Relaxed structures: Pnma Li3PO4(110) on Pna21 ZnSiN2(100)

1 cell of Li3PO4(110) on 2 of ZnSiN2(100), with [001] along [001]; the film is strained by +3.7% and +2.9% in the plane and −2.3% along its normal. The learned potential PET-MAD placed the film on the substrate, for up to three pairs of terminations. DFT then relaxed up to 6 Å on each side of the interface, with the rest of the substrate held and the rest of the film rigid, and the same atoms of each slab alone.

The strained slab of Pnma Li3PO4(110) alone (42 Li, 56 O and 14 P atoms), relaxed in r2SCAN+rVV10:
112
Lattice="5.0186 0 0 0 12.4886 0 0 0 33.6" pbc="T T F"
Li 2.405 4.685 7.05
O 0.596 4.666 7.183
O 3.48 4.538 8.559
P 0.035 4.577 8.598
Li 4.931 7.554 8.919
O 3.076 10.266 8.862
Li 4.983 10.535 8.883
O 3.051 7.74 8.992
O 0.565 3.343 9.344
O 0.466 5.851 9.393
Li 2.518 6.01 9.531
O 0.947 9.05 9.528
Li 2.449 3.275 9.564
P 2.51 9.042 9.598
Li 3.091 11.977 9.607
O 4.997 12.207 9.749
O 2.943 9.102 11.093
Li 0.477 2.86 11.196
P 0.523 12.273 11.184
O 2.082 12.291 11.167
Li 0.515 5.849 11.325
Li 0.018 9.162 11.287
O 2.557 3.074 11.445
O 2.531 5.613 11.426
O 0.018 1.07 11.888
O 0.032 11.016 11.95
Li 3.024 1.262 12.068
O 4.612 4.354 12.146
Li 2.503 7.494 12.107
Li 2.991 10.784 12.078
P 3.064 4.359 12.153
O 0.477 7.572 12.315
O 2.541 4.355 13.606
Li 0.53 4.456 13.818
O 3.441 7.58 13.795
P 4.989 7.581 13.78
Li 5.003 10.691 13.844
Li 0.019 1.198 13.866
O 3.008 0.949 13.992
O 2.987 10.872 14.024
O 0.502 6.315 14.492
O 0.475 8.88 14.464
Li 2.527 6.066 14.62
Li 2.494 9.061 14.64
Li 3.039 2.808 14.671
O 0.931 12.17 14.691
P 2.479 12.171 14.706
O 0.034 2.909 14.88
O 2.988 12.184 16.165
P 0.543 2.919 16.339
O 2.092 2.92 16.353
Li 0.529 6.031 16.402
Li 0.496 9.023 16.424
Li 5.001 12.284 16.375
O 2.547 6.21 16.579
O 2.521 8.777 16.551
O 0.036 4.217 17.024
O 0.015 1.651 17.05
Li 3.005 1.405 17.18
Li 3.038 4.401 17.199
O 4.6 7.511 17.25
Li 2.493 10.635 17.228
P 3.051 7.51 17.263
O 0.479 10.736 17.437
O 2.541 7.521 18.722
Li 0.53 7.622 18.934
O 3.441 10.745 18.911
P 4.989 10.747 18.896
Li 5.003 1.369 18.96
Li 0.019 4.364 18.983
O 2.987 1.549 19.14
O 3.008 4.115 19.109
O 0.502 9.481 19.609
O 0.475 12.046 19.581
Li 2.527 9.232 19.736
O 0.931 2.848 19.807
P 2.479 2.849 19.822
Li 3.039 5.974 19.788
Li 2.494 12.227 19.756
O 0.034 6.074 19.996
O 2.987 2.859 21.287
P 0.556 6.074 21.446
Li 5.009 2.937 21.489
O 2.101 6.076 21.457
Li 0.517 9.169 21.522
Li 0.481 12.139 21.514
O 2.525 9.352 21.712
O 2.53 11.896 21.655
O 0.021 4.818 22.172
O 0.047 7.36 22.151
Li 2.524 1.266 22.3
Li 3.029 4.578 22.273
Li 2.99 7.564 22.401
P 3.028 10.637 22.417
O 4.586 10.627 22.426
O 0.434 1.332 22.497
O 2.49 10.695 23.855
P 0 1.392 23.991
Li 4.958 7.156 24.026
Li 0.587 10.957 23.97
O 3.458 1.379 24.061
Li 0.009 4.42 24.051
O 2.981 4.581 24.2
O 3.074 7.086 24.252
O 0.539 2.696 24.594
O 0.569 0.171 24.728
Li 2.422 2.878 24.652
Li 2.477 12.379 24.699
O 0.969 5.89 25.025
P 2.542 5.853 24.994
O 3.094 5.758 26.412
Li 4.901 5.724 26.512
